Relaxed point defects in MgHgSi2As4 (I-4)

Each is one defect in a periodic cell, named by the atoms that it adds and removes. Nearby atoms may have rearranged, and its site needn't be the most stable one. Unless it was free, the lattice is the bulk crystal's, which may come from another functional.

One interstitial C atom (As24CHg6Mg6Si12, charge +2), loosely relaxed in r2SCAN:
49
Lattice="-8.8508 2.9503 -5.4391 -2.9503 8.8508 5.4391 2.9503 8.8508 -5.4391" pbc="T T T"
Hg -5.966 8.769 -8.094
Si -3.155 11.709 -8.086
As -7.414 13.096 -6.767
As -7.433 7.127 -6.654
As -4.566 10.516 -6.652
Mg -3.032 8.712 -5.553
Si -5.911 5.809 -5.429
Mg 2.831 8.859 -5.447
Si -0.076 11.757 -5.359
Si -5.949 17.682 -5.397
Mg -8.856 8.815 -5.308
Si -5.949 11.935 -5.324
As -3.357 13.706 -4.385
As -1.251 10.093 -4.158
C -5.137 13.241 -4.233
As -7.221 4.344 -4.102
As 1.235 7.302 -4.106
As -7.22 10.407 -4.063
As -7.15 16.14 -4.072
As -4.729 7.354 -4.011
Si -5.905 14.466 -2.964
Hg -2.613 6.134 -2.877
Hg -8.804 5.914 -2.688
Si 0.056 8.777 -2.688
Si -6.003 8.949 -2.734
Hg -3.071 17.624 -2.699
Hg -8.988 11.782 -2.581
Hg -2.685 11.526 -2.529
As -4.543 15.818 -1.47
As -1.587 1.706 -1.355
As -7.348 13.424 -1.353
As -7.349 7.625 -1.303
As -10.445 10.063 -1.271
As -4.489 10.133 -1.288
As -1.47 13.502 -1.341
As -1.387 7.661 -1.159
Mg -4.865 6.718 -1.119
As -4.845 4.093 -0.993
Mg 0.001 11.839 -0.005
Si -3.017 14.719 -0.043
Si -2.919 8.975 0.103
Mg -6.007 11.757 0.066
As -4.195 7.432 1.302
As -4.225 13.185 1.323
As -1.759 4.4 1.375
As -7.694 10.343 1.418
As -1.674 10.453 1.414
Si -2.99 5.907 2.68
Si -2.987 11.813 2.808

One interstitial C atom (As24CHg6Mg6Si12, charge +4), loosely relaxed in r2SCAN:
49
Lattice="-8.8508 2.9503 -5.4391 -2.9503 8.8508 5.4391 2.9503 8.8508 -5.4391" pbc="T T T"
Mg -5.84 11.78 -10.839
Hg -5.895 8.899 -8.085
Hg -5.838 14.679 -8.052
As -7.381 7.158 -6.776
As -4.398 10.598 -6.75
As -7.433 13.085 -6.706
Si -5.947 5.908 -5.416
Mg -2.951 8.966 -5.404
Si -5.893 11.833 -5.42
Si 0.024 11.781 -5.414
Mg -2.906 14.707 -5.435
Mg -8.653 14.763 -5.24
As -4.693 7.474 -4.202
As -7.146 10.256 -4.19
As -7.139 4.401 -4.084
As -4.651 13.346 -4.058
As 1.292 7.467 -4.03
As -1.233 10.347 -4.032
As -7.099 16.324 -4.045
Si -5.968 8.806 -2.751
Hg -3.118 11.647 -2.786
Si -5.904 2.94 -2.738
Si 0 8.887 -2.684
Si -5.882 14.829 -2.697
Hg -8.531 11.711 -2.574
Hg -3.297 6.084 -2.549
As -1.442 7.541 -1.394
As -4.486 16.174 -1.357
As -1.474 1.598 -1.253
As -4.418 4.136 -1.334
As -7.326 7.547 -1.31
As -4.561 10.037 -1.326
As -10.327 10.1 -1.347
As -7.328 13.593 -1.297
As -1.654 13.501 -1.201
Si -3.027 8.717 -0.122
Mg -0.02 5.879 -0.035
Si -8.791 8.852 -0.032
Mg -5.947 11.824 -0.008
Si -3.034 15.05 0.024
C -2.273 12.161 0.089
As -3.763 12.984 1.013
As -1.884 10.481 1.128
As -1.593 4.341 1.336
As -7.602 10.383 1.297
As -4.194 7.308 1.393
Si -2.731 5.876 2.597
Hg -5.902 8.944 2.628
Si -2.971 11.726 2.918

One interstitial C atom (As24CHg6Mg6Si12), loosely relaxed in r2SCAN:
49
Lattice="-8.8508 2.9503 -5.4391 -2.9503 8.8508 5.4391 2.9503 8.8508 -5.4391" pbc="T T T"
Si -3.002 11.81 -8.091
Hg -5.934 14.704 -8.112
Hg -5.791 8.904 -7.958
As -7.423 7.19 -6.704
As -7.431 13.074 -6.674
As -4.448 10.723 -6.54
Mg -3.069 8.769 -5.503
Si -5.957 5.884 -5.412
Mg 2.889 8.843 -5.418
Mg -8.882 8.856 -5.366
Si -5.989 17.712 -5.402
Si -5.948 12.034 -5.099
As -0.926 9.922 -4.382
As -7.199 4.377 -4.073
As 1.316 7.249 -4.092
As -7.305 16.226 -4.131
As -4.718 7.373 -4.04
As -7.18 10.298 -4.045
C -5.285 13.329 -3.976
As -3.39 13.349 -3.892
Hg -2.839 10.973 -3.1
Si -6.027 14.624 -2.941
Hg -2.896 5.908 -2.747
Si 0.147 8.726 -2.676
Si -5.975 8.831 -2.666
Hg -8.868 11.812 -2.657
Hg -3.047 17.726 -2.656
As -1.74 13.546 -1.62
As -4.613 15.958 -1.472
As -1.404 1.719 -1.389
As -4.412 4.193 -1.342
As -7.435 7.594 -1.278
As -1.424 7.595 -1.317
As -10.41 10.11 -1.317
As -4.467 10.103 -1.317
As -7.385 13.529 -1.31
Mg -5.545 6.238 -0.212
Mg -0.141 11.949 -0.226
Si -3.056 14.796 -0.068
Si -2.889 2.945 -0.038
Si -2.851 8.945 0.004
Mg -5.959 11.823 -0.008
As -1.597 10.456 1.306
As -4.205 13.245 1.295
As -1.732 4.437 1.378
As -4.096 7.55 1.378
As -7.676 10.367 1.354
Si -2.996 5.943 2.691
Si -2.901 11.847 2.689

One interstitial C atom (As24CHg6Mg6Si12, charge -2), loosely relaxed in r2SCAN:
49
Lattice="-8.8508 2.9503 -5.4391 -2.9503 8.8508 5.4391 2.9503 8.8508 -5.4391" pbc="T T T"
Hg -5.786 8.944 -8.137
As -7.255 7.215 -6.794
As -7.274 13.057 -6.789
As -4.272 10.54 -6.709
Mg -8.735 8.917 -5.551
Si -5.837 5.934 -5.451
Mg -2.684 8.806 -5.529
Si -5.81 11.805 -5.428
Mg -8.679 14.733 -5.43
Si -5.87 17.701 -5.351
As -7.127 4.446 -4.15
As 1.524 7.547 -4.201
As -4.656 7.557 -4.181
As -1.072 10.336 -4.166
As -7.139 10.386 -4.078
As -4.578 13.314 -4.077
As -7.049 16.149 -3.981
Hg -9.093 11.727 -2.859
Si 0.146 8.848 -2.782
Si -5.89 2.993 -2.724
Hg -8.772 5.971 -2.743
Si -5.887 8.906 -2.748
Hg -2.825 11.813 -2.749
Hg -3.282 6.011 -2.559
Si -5.91 14.573 -2.587
Hg -3.197 17.317 -2.1
As -1.431 1.943 -1.679
As -1.391 7.584 -1.452
As -4.359 10.095 -1.383
As -7.548 13.37 -1.41
As -1.264 13.456 -1.358
As -7.292 7.648 -1.296
As -10.349 10.063 -1.25
As -4.573 4.231 -1.141
As -4.666 15.28 -0.64
Mg -6.188 11.492 -0.197
Si -2.809 3.026 -0.107
Si -2.864 8.827 -0.047
Mg -5.822 6.079 0.168
Si -2.565 14.564 0.293
As -5.141 13.437 0.996
As -1.666 10.433 1.213
As -1.566 4.519 1.253
As -4.099 7.497 1.494
As -7.594 10.249 1.521
C -3.282 13.439 1.492
Si -2.79 12.088 2.547
Si -2.851 5.895 2.675
Mg -2.939 9.106 5.131

One interstitial C atom (As24CHg6Mg6Si12, charge -1, atomic moments summing to 0.5 μB), relaxed in r2SCAN:
49
Lattice="-8.8508 2.9503 -5.4391 -2.9503 8.8508 5.4391 2.9503 8.8508 -5.4391" pbc="T T T"
Hg -5.76 8.934 -8.13
As -7.276 7.227 -6.807
As -7.266 13.047 -6.804
As -4.274 10.556 -6.709
Mg -2.681 8.828 -5.551
Si -5.863 5.937 -5.459
Mg -8.731 8.916 -5.509
Si -5.815 11.805 -5.425
Mg -8.656 14.718 -5.441
Si -5.867 17.696 -5.36
As -7.138 4.445 -4.153
As -4.651 7.55 -4.196
As 1.499 7.504 -4.18
As -1.072 10.333 -4.176
As -7.139 10.391 -4.069
As -4.574 13.306 -4.077
As -7.048 16.143 -3.99
Si 0.139 8.849 -2.783
Hg -9.065 11.761 -2.794
Hg -2.831 11.79 -2.764
Si -5.892 2.995 -2.738
Hg -8.779 5.977 -2.749
Si -5.89 8.905 -2.74
Si -5.898 14.581 -2.604
Hg -3.287 6.109 -2.46
Hg -3.178 17.321 -2.126
As -1.441 1.915 -1.664
As -1.374 7.614 -1.402
As -4.369 10.115 -1.372
As -7.511 13.384 -1.388
As -1.248 13.424 -1.377
As -7.292 7.64 -1.298
As -10.347 10.07 -1.252
As -4.552 4.237 -1.179
As -4.636 15.328 -0.681
Mg -6.2 11.481 -0.162
Si -2.809 3.028 -0.106
Si -2.889 8.844 -0.029
Mg -5.83 6.061 0.162
Si -2.558 14.553 0.224
As -5.148 13.496 1.012
As -1.652 10.431 1.21
As -1.579 4.521 1.259
C -3.305 13.353 1.396
As -4.116 7.492 1.491
As -7.598 10.232 1.534
Si -2.799 12.034 2.548
Si -2.853 5.908 2.676
Mg -2.956 9.079 5.164

One interstitial C atom (As24CHg6Mg6Si12, charge +1, atomic moments summing to 0.5 μB), loosely relaxed in r2SCAN:
49
Lattice="-8.8508 2.9503 -5.4391 -2.9503 8.8508 5.4391 2.9503 8.8508 -5.4391" pbc="T T T"
Hg -5.927 14.706 -8.169
Si -2.994 11.812 -8.12
Hg -5.776 8.87 -7.975
As -7.424 7.204 -6.709
As -7.424 13.113 -6.698
As -4.443 10.737 -6.575
Mg -3.073 8.8 -5.518
Si -5.942 5.91 -5.422
Mg -8.851 8.907 -5.37
Mg 2.901 8.863 -5.421
Si -5.985 17.688 -5.419
Si -5.915 12.072 -5.159
As -0.943 9.983 -4.359
As -7.174 4.388 -4.096
As 1.325 7.269 -4.097
As -7.267 16.17 -4.149
As -4.711 7.403 -4.047
As -7.146 10.374 -4.041
C -5.193 13.322 -3.951
As -3.305 13.225 -3.89
Hg -2.821 10.802 -2.908
Si -5.997 14.602 -2.881
Hg -2.887 5.947 -2.763
Si 0.153 8.736 -2.675
Si -5.982 8.849 -2.674
Hg -8.919 11.798 -2.661
Hg -3.049 17.729 -2.659
As -1.79 13.57 -1.65
As -1.417 1.718 -1.386
As -4.392 4.195 -1.395
As -4.611 15.972 -1.444
As -7.447 7.591 -1.321
As -1.43 7.617 -1.312
As -10.432 10.092 -1.302
As -7.407 13.503 -1.314
As -4.543 10.086 -1.223
Mg -5.567 6.203 -0.282
Mg -0.177 11.934 -0.225
Si -2.884 2.979 -0.057
Si -2.886 8.918 0.037
Si -3.069 14.814 -0.043
Mg -5.995 11.858 0.06
As -1.715 4.462 1.349
As -1.63 10.445 1.316
As -4.205 13.258 1.31
As -4.144 7.499 1.38
As -7.693 10.34 1.351
Si -2.996 5.928 2.679
Si -2.913 11.852 2.703

One interstitial C atom (As24CHg6Mg6Si12, charge +3, atomic moments summing to 0.6 μB), loosely relaxed in r2SCAN:
49
Lattice="-8.8508 2.9503 -5.4391 -2.9503 8.8508 5.4391 2.9503 8.8508 -5.4391" pbc="T T T"
Mg -5.867 11.818 -10.775
Hg -5.764 8.921 -8.088
Si -2.955 11.876 -8.089
Hg -5.99 14.807 -8.095
As -7.368 7.158 -6.885
As -7.445 13.072 -6.754
As -4.399 10.65 -6.694
Mg -8.76 8.902 -5.54
Si -6.032 5.947 -5.378
Mg -2.924 9.01 -5.416
Si -5.929 11.883 -5.417
Si -5.935 17.6 -5.382
As -4.842 7.615 -4.242
As -7.177 10.403 -4.065
As -1.202 10.378 -4.11
As -4.628 13.354 -4.118
As -7.219 16.13 -4.052
As -7.18 4.444 -4.01
As 1.317 7.401 -4.018
Hg -3.104 6.076 -2.925
Hg -9.125 11.642 -2.902
Hg -2.95 11.855 -2.775
Si -5.989 8.901 -2.692
Si -0.011 8.874 -2.74
Si -5.903 14.725 -2.724
As -1.33 13.503 -1.451
As -4.346 4.282 -1.406
As -1.484 7.559 -1.439
As -4.416 10.1 -1.425
As -7.355 7.591 -1.289
As -1.406 1.742 -1.201
As -10.361 10.096 -1.198
As -7.075 13.646 -0.881
As -4.719 15.635 -0.817
Mg -6.296 11.278 -0.215
Si -2.975 8.821 -0.068
Si -2.926 3.048 0.013
Mg -5.86 5.891 -0.049
Mg -0.036 11.787 -0.008
Si -2.648 14.751 -0.035
C -5.567 14.249 0.328
As -4.053 12.941 0.736
As -1.603 4.537 1.276
As -4.18 7.327 1.32
As -1.798 10.403 1.286
As -7.747 10.182 1.562
Hg -5.61 9.099 2.553
Si -2.838 5.945 2.687
Si -3.052 11.817 2.729

One interstitial O atom (As24Hg6Mg6OSi12, charge -2), loosely relaxed in r2SCAN:
49
Lattice="-8.8508 2.9503 -5.4391 -2.9503 8.8508 5.4391 2.9503 8.8508 -5.4391" pbc="T T T"
Mg -5.868 11.806 -10.825
Si -2.945 11.795 -8.155
Hg -6.062 8.759 -7.979
As -7.542 6.951 -6.82
As -4.417 10.546 -6.78
As -7.391 13.087 -6.809
Si -5.922 5.881 -5.501
Si -5.915 11.821 -5.478
Mg -2.988 8.885 -5.381
Mg -8.797 14.799 -5.449
Si -5.902 17.692 -5.405
As -7.204 10.264 -4.24
As -4.668 13.35 -4.163
As -7.129 4.408 -4.088
As -4.685 7.35 -4.136
As 1.269 7.437 -4.071
As -1.227 10.315 -4.103
As -7.163 16.224 -4.028
Hg -8.852 5.957 -2.758
Si -5.952 8.834 -2.849
Hg -2.931 11.877 -2.792
Si -0.048 8.826 -2.671
Si -5.932 14.705 -2.69
Hg -8.679 11.737 -2.627
Hg -2.927 6.12 -2.539
Hg -3.044 17.694 -2.475
As -4.547 10.16 -1.585
As -4.432 4.214 -1.331
As -7.34 7.619 -1.338
As -10.335 10.11 -1.306
As -1.449 13.53 -1.321
As -1.44 1.68 -1.239
As -1.544 7.818 -1.169
As -7.255 13.406 -1.207
As -4.534 15.966 -1.238
Mg -0.047 5.907 -0.24
Si -2.941 2.968 0.008
Mg -5.853 5.951 -0.005
Si -2.941 14.791 0.045
Mg -5.656 11.668 0.189
Si -3.303 9.328 0.295
O -4.204 10.576 1.164
As -1.698 4.519 1.304
As -4.267 7.428 1.418
As -7.597 10.329 1.375
As -1.459 10.305 1.375
As -4.221 13.454 1.425
Si -3.23 11.495 2.338
Si -2.963 5.953 2.708

One interstitial O atom (As24Hg6Mg6OSi12), loosely relaxed in r2SCAN:
49
Lattice="-8.8508 2.9503 -5.4391 -2.9503 8.8508 5.4391 2.9503 8.8508 -5.4391" pbc="T T T"
Mg -5.886 11.737 -10.81
Hg -5.857 8.946 -8.1
Si -2.946 11.795 -8.132
Hg -5.962 14.728 -8.1
As -7.321 7.114 -6.787
As -4.365 10.577 -6.683
As -7.501 13.186 -6.618
Mg -8.741 8.903 -5.594
Mg -2.848 8.763 -5.515
Si -5.955 11.835 -5.455
Si -5.886 5.875 -5.405
As -1.231 10.298 -4.168
As -4.717 13.366 -4.163
As -7.152 4.392 -4.059
As -4.646 7.444 -4.133
As -7.176 10.331 -4.095
As 1.223 7.48 -3.952
As -7.09 16.257 -4.016
Hg -3.163 11.683 -2.959
Si -5.916 8.872 -2.729
Hg -8.883 11.847 -2.699
Si -5.883 14.735 -2.65
Hg -2.914 17.668 -2.689
Hg -3.075 6.017 -2.579
Si -0.019 8.976 -2.645
As -1.152 13.124 -1.946
As -1.414 1.632 -1.277
As -4.462 4.197 -1.282
As -7.321 7.576 -1.333
As -1.452 7.677 -1.31
As -10.331 10.077 -1.304
As -4.478 10.14 -1.315
As -7.325 13.464 -1.273
As -4.274 15.843 -1.274
O -1.594 13.807 -0.19
Si -2.911 2.944 -0.033
Mg -5.859 5.925 0.048
Si -8.798 8.836 0.011
Si -2.941 8.919 -0.006
Mg -5.864 11.824 0.098
Mg -0.172 12.137 0.157
Si -2.924 14.68 0.315
As -1.537 4.45 1.156
As -4.125 7.381 1.309
As -1.705 10.412 1.34
As -7.571 10.333 1.384
As -4.285 13.266 1.563
Si -2.76 5.911 2.545
Si -2.958 11.774 2.793

One interstitial O atom (As24Hg6Mg6OSi12, charge +2), loosely relaxed in r2SCAN:
49
Lattice="-8.8508 2.9503 -5.4391 -2.9503 8.8508 5.4391 2.9503 8.8508 -5.4391" pbc="T T T"
Mg -5.881 11.732 -10.725
Hg -5.778 8.718 -8.05
Si -2.972 11.811 -8.119
Hg -5.899 14.698 -8.041
As -4.472 10.608 -6.762
As -7.367 7.125 -6.676
As -7.574 13.211 -6.664
Mg -2.973 8.879 -5.567
Si -6.039 11.83 -5.473
Si -5.86 5.882 -5.388
Si 0.008 11.812 -5.419
As -1.169 10.141 -4.228
As -4.651 13.233 -4.22
As -7.135 4.415 -4.05
As -4.58 7.416 -4.125
As -7.184 10.293 -4.105
As -7.03 16.142 -4.049
As 1.327 7.361 -3.872
Hg -3.073 11.438 -3.062
Si -5.868 8.887 -2.748
Hg -8.838 11.8 -2.701
Si -5.807 14.59 -2.702
Si 0 8.848 -2.626
Hg -3.066 5.997 -2.514
As -1.952 13.817 -2.112
As -3.828 15.494 -1.491
As -7.317 7.62 -1.365
As -4.477 4.182 -1.255
As -1.461 7.637 -1.253
As -10.363 10.094 -1.254
As -4.485 10.183 -1.306
As -7.306 13.462 -1.259
As -1.403 1.643 -1.155
O -1.578 13.597 -0.234
Mg -5.908 5.947 -0.033
Mg -0.024 5.877 0.02
Si -8.815 8.821 0.006
Si -2.936 8.961 -0.031
Mg -5.881 11.828 0.141
Mg -0.249 12.1 0.175
Si -2.813 14.525 0.52
As -4.199 7.474 1.259
As -1.701 4.418 1.387
As -7.625 10.335 1.399
As -1.7 10.37 1.409
As -4.283 13.194 1.669
Si -2.885 6.065 2.581
Hg -5.839 8.994 2.746
Si -2.934 11.725 2.885

One interstitial O atom (As24Hg6Mg6OSi12, charge -1, atomic moments summing to 0.5 μB), loosely relaxed in r2SCAN:
49
Lattice="-8.8508 2.9503 -5.4391 -2.9503 8.8508 5.4391 2.9503 8.8508 -5.4391" pbc="T T T"
Hg -5.952 14.747 -8.148
Hg -5.789 8.885 -7.931
As -7.37 7.165 -6.715
As -4.352 10.641 -6.664
As -7.493 13.143 -6.707
Mg -2.928 8.76 -5.499
Si -5.911 5.879 -5.426
Si -5.975 11.86 -5.439
Mg -2.966 14.762 -5.391
Si -5.913 17.686 -5.413
As -1.212 10.241 -4.188
As -7.182 4.386 -4.115
As -4.688 7.411 -4.109
As -7.177 10.314 -4.101
As -4.712 13.327 -4.109
As 1.324 7.392 -4.016
As -7.143 16.225 -4.048
Hg -2.983 11.719 -2.909
Si -5.906 2.97 -2.717
Si -5.925 8.862 -2.726
Si 0.009 8.856 -2.714
Si -5.869 14.788 -2.663
Hg -3.059 5.946 -2.647
Hg -8.866 11.751 -2.626
Hg -2.945 17.747 -2.452
As -1.423 13.47 -1.633
As -1.329 1.852 -1.462
As -1.46 7.586 -1.353
As -4.445 10.12 -1.362
As -4.48 4.203 -1.282
As -7.361 7.595 -1.329
As -10.394 10.077 -1.296
As -7.357 13.499 -1.323
As -4.348 15.888 -1.238
Mg -0.088 0.038 -0.056
Si -2.899 2.902 -0.081
Mg 0.012 5.916 -0.035
Si -2.976 8.819 -0.038
Mg -5.957 11.742 -0.017
Mg -0.206 12.001 0.107
Si -2.567 14.329 0.292
O -1.639 13.102 1.146
As -1.675 4.446 1.243
As -4.232 7.397 1.327
As -1.644 10.193 1.276
As -4.417 13.277 1.343
As -7.614 10.324 1.388
Si -2.591 12.12 2.272
Si -2.919 5.922 2.585

One interstitial O atom (As24Hg6Mg6OSi12, charge +1, atomic moments summing to 0.5 μB), loosely relaxed in r2SCAN:
49
Lattice="-8.8508 2.9503 -5.4391 -2.9503 8.8508 5.4391 2.9503 8.8508 -5.4391" pbc="T T T"
Mg -5.893 11.741 -10.81
Hg -5.937 14.697 -8.082
Hg -5.826 8.899 -8.048
As -7.356 7.114 -6.772
As -4.351 10.605 -6.673
As -7.506 13.206 -6.593
Mg -2.859 8.757 -5.509
Si -5.896 5.886 -5.4
Si -5.958 11.852 -5.42
As -1.189 10.26 -4.181
As -7.158 4.391 -4.068
As -4.652 7.445 -4.129
As -7.187 10.326 -4.1
As -4.684 13.367 -4.131
As -7.063 16.229 -4.003
As 1.258 7.466 -3.916
Hg -3.115 11.595 -3.009
Si -5.891 2.945 -2.715
Si -5.926 8.871 -2.734
Hg -8.879 11.843 -2.713
Hg -2.928 17.684 -2.695
Hg -3.056 6.015 -2.608
Si 0.005 8.962 -2.62
Si -5.855 14.727 -2.606
As -1.135 13.166 -1.98
As -1.42 1.628 -1.276
As -4.458 4.196 -1.303
As -7.337 7.583 -1.342
As -1.465 7.68 -1.314
As -10.34 10.082 -1.305
As -4.497 10.162 -1.331
As -7.346 13.474 -1.275
As -4.25 15.858 -1.253
O -1.586 13.791 -0.217
Mg 0.072 5.959 -0.135
Si -2.914 2.948 -0.046
Mg -5.863 5.926 0.01
Si -8.807 8.835 0.008
Si -2.952 8.938 -0.032
Mg -5.885 11.841 0.091
Mg -0.21 12.144 0.207
Si -2.9 14.681 0.333
As -1.556 4.427 1.195
As -4.159 7.412 1.27
As -1.721 10.399 1.346
As -7.575 10.331 1.37
As -4.281 13.263 1.546
Si -2.766 5.982 2.501
Si -2.972 11.765 2.789

One interstitial N atom (As24Hg6Mg6NSi12, charge -3), loosely relaxed in r2SCAN:
49
Lattice="-8.8508 2.9503 -5.4391 -2.9503 8.8508 5.4391 2.9503 8.8508 -5.4391" pbc="T T T"
Si -2.955 11.804 -8.154
Hg -5.957 14.759 -8.172
Hg -5.875 8.858 -7.938
As -4.36 10.61 -6.681
As -7.495 13.14 -6.722
As -7.383 7.119 -6.64
Mg -2.903 8.755 -5.546
Mg 2.816 8.915 -5.479
Si -5.964 11.856 -5.465
Si -5.895 5.877 -5.393
Mg -2.976 14.779 -5.383
Si -5.91 17.727 -5.415
As -1.269 10.269 -4.16
As -7.174 4.377 -4.095
As -4.646 7.405 -4.094
As -7.163 10.317 -4.102
As -4.747 13.353 -4.124
As -7.143 16.256 -4.078
As 1.307 7.416 -4.007
Hg -3.017 11.792 -2.889
Hg -3.017 5.869 -2.674
Si -5.905 8.86 -2.738
Si -0.009 8.869 -2.74
Si -5.887 14.853 -2.68
Hg -8.873 11.748 -2.614
Hg -3.024 17.698 -2.317
As -1.41 13.477 -1.663
As -1.369 1.831 -1.452
As -1.467 7.584 -1.369
As -4.45 10.129 -1.361
As -4.502 4.203 -1.262
As -7.366 7.62 -1.342
As -10.421 10.086 -1.297
As -7.355 13.52 -1.34
As -4.382 15.805 -1.185
Si -2.921 2.87 -0.078
Mg 0.019 5.928 -0.044
Si -2.98 8.811 -0.038
Mg -5.958 11.777 -0.019
Mg -0.181 12.007 0.071
Si -2.48 14.263 0.331
As -1.685 4.451 1.213
N -1.515 13.103 1.166
As -4.247 7.419 1.336
As -1.623 10.16 1.254
As -4.366 13.242 1.332
As -7.588 10.334 1.385
Si -2.49 12.151 2.226
Si -2.931 5.928 2.561

One interstitial N atom (As24Hg6Mg6NSi12, charge -1), loosely relaxed in r2SCAN:
49
Lattice="-8.8508 2.9503 -5.4391 -2.9503 8.8508 5.4391 2.9503 8.8508 -5.4391" pbc="T T T"
Hg -5.9 8.936 -8.193
Hg -5.986 14.701 -8.141
As -4.386 10.646 -6.826
As -7.435 7.434 -6.645
As -7.53 13.123 -6.631
Si -5.966 5.994 -5.481
Mg -2.948 8.925 -5.489
Si -5.879 11.863 -5.456
Mg -3.056 14.663 -5.473
Si -5.928 17.656 -5.472
Mg -8.929 8.995 -5.258
As -7.21 4.438 -4.189
As -4.647 7.451 -4.158
As 1.338 7.534 -4.222
As -6.968 10.237 -4.143
As -1.227 10.34 -4.146
As -7.163 16.191 -4.096
As -4.657 13.283 -4.021
Hg -8.583 11.821 -2.986
Si -5.907 2.993 -2.829
Hg -3.043 5.906 -2.838
Si 0.032 8.883 -2.761
Si -5.823 8.829 -2.67
Si -0.022 14.689 -2.7
Si -5.891 14.806 -2.697
Hg -2.887 11.797 -2.629
As -1.355 1.894 -1.517
As -1.412 7.508 -1.472
As -4.485 4.237 -1.393
As -7.352 7.568 -1.361
As -10.255 10.05 -1.438
As -4.407 16.15 -1.427
As -7.376 13.568 -1.333
As -4.388 10.059 -1.241
As -1.442 13.509 -1.24
Si -2.945 2.982 -0.108
Si -2.926 8.616 -0.052
Si -2.958 14.897 -0.066
Mg -5.887 11.845 -0.027
Mg -0.255 11.769 0.364
As -7.624 10.369 1.241
As -4.245 13.436 1.234
As -1.74 4.43 1.319
As -4.266 7.162 1.268
N -1.828 11.415 1.527
As -2.083 9.622 1.896
Hg -5.774 8.955 2.577
Si -2.832 12.224 2.623
Mg -2.89 8.928 5.105

One interstitial N atom (As24Hg6Mg6NSi12, charge +1), loosely relaxed in r2SCAN:
49
Lattice="-8.8508 2.9503 -5.4391 -2.9503 8.8508 5.4391 2.9503 8.8508 -5.4391" pbc="T T T"
Mg -5.894 11.632 -10.742
Hg -5.775 8.829 -8.103
Si -2.92 11.731 -8.077
Hg -5.848 14.606 -8.062
As -7.301 7.066 -6.768
As -4.445 10.59 -6.669
As -7.562 13.221 -6.626
Mg -8.689 8.889 -5.612
Si -5.88 5.829 -5.383
Mg -2.938 8.861 -5.393
Si -6.009 11.878 -5.408
Si -5.832 17.655 -5.405
As -4.655 7.394 -4.084
As -7.179 10.319 -4.07
As -1.165 10.323 -4.054
As -4.702 13.352 -4.104
As -7.124 16.161 -4.108
As -7.105 4.298 -4.048
As 1.197 7.342 -3.926
Hg -3.176 11.558 -2.97
Si -5.924 8.833 -2.711
Hg -8.879 11.823 -2.68
Si 0.005 8.879 -2.608
Si -5.929 14.722 -2.619
Hg -2.916 17.545 -2.566
Hg -3.114 5.956 -2.521
As -1.807 14.091 -2.293
As -7.313 7.546 -1.308
As -1.466 7.628 -1.292
As -10.305 10.036 -1.292
As -4.496 10.102 -1.272
As -1.381 1.544 -1.234
As -4.459 4.138 -1.193
As -7.328 13.417 -1.241
As -4.437 15.877 -1.144
N -1.715 13.772 -0.512
Si -2.846 2.915 -0.002
Si -2.878 8.952 0.002
Mg -0.364 12.295 0.024
Mg -5.835 5.934 0.079
Mg -5.894 11.773 0.152
Si -3.013 14.582 0.324
As -1.384 4.346 1.16
As -4.02 7.355 1.307
As -1.649 10.435 1.344
As -7.553 10.241 1.456
As -4.322 13.191 1.639
Si -2.574 5.848 2.466
Si -2.946 11.72 2.83

One interstitial N atom (As24Hg6Mg6NSi12, charge -2, atomic moments summing to 0.6 μB), loosely relaxed in r2SCAN:
49
Lattice="-8.8508 2.9503 -5.4391 -2.9503 8.8508 5.4391 2.9503 8.8508 -5.4391" pbc="T T T"
Si -2.973 11.768 -8.178
Hg -5.968 14.736 -8.166
Hg -5.927 8.836 -8.098
As -4.408 10.551 -6.729
As -7.499 13.151 -6.686
As -7.379 7.14 -6.634
Mg -2.896 8.746 -5.538
Si -5.961 11.838 -5.462
Si -5.885 5.87 -5.403
Mg -2.972 14.761 -5.401
As -1.264 10.259 -4.158
As -7.169 4.376 -4.101
As -4.652 7.41 -4.108
As 1.286 7.493 -4.067
As -7.174 10.322 -4.097
As -4.711 13.317 -4.119
As -7.062 16.238 -4.053
Hg -2.986 11.774 -2.841
Si -5.913 8.858 -2.743
Si -0.017 8.889 -2.705
Si -5.831 14.805 -2.661
Hg -3.068 5.879 -2.639
Hg -8.897 11.779 -2.642
Hg -2.967 17.682 -2.378
As -1.402 13.452 -1.598
As -1.361 1.845 -1.478
As -7.357 7.596 -1.36
As -1.475 7.586 -1.358
As -4.458 10.121 -1.362
As -4.523 4.149 -1.27
As -10.402 10.074 -1.307
As -7.35 13.509 -1.348
As -4.323 15.811 -1.178
Mg -0.087 0.09 -0.094
Si -2.914 2.852 -0.081
Mg 0 5.937 -0.022
Si -2.991 8.818 -0.037
Si -8.831 8.863 0.002
Mg -5.967 11.762 -0.017
Mg -0.155 12.053 0.161
Si -2.554 14.357 0.33
As -1.691 4.431 1.22
As -1.664 10.227 1.248
N -1.528 13.238 1.246
As -4.235 7.385 1.331
As -4.39 13.247 1.344
As -7.579 10.308 1.382
Si -2.535 12.189 2.272
Si -2.929 5.901 2.582
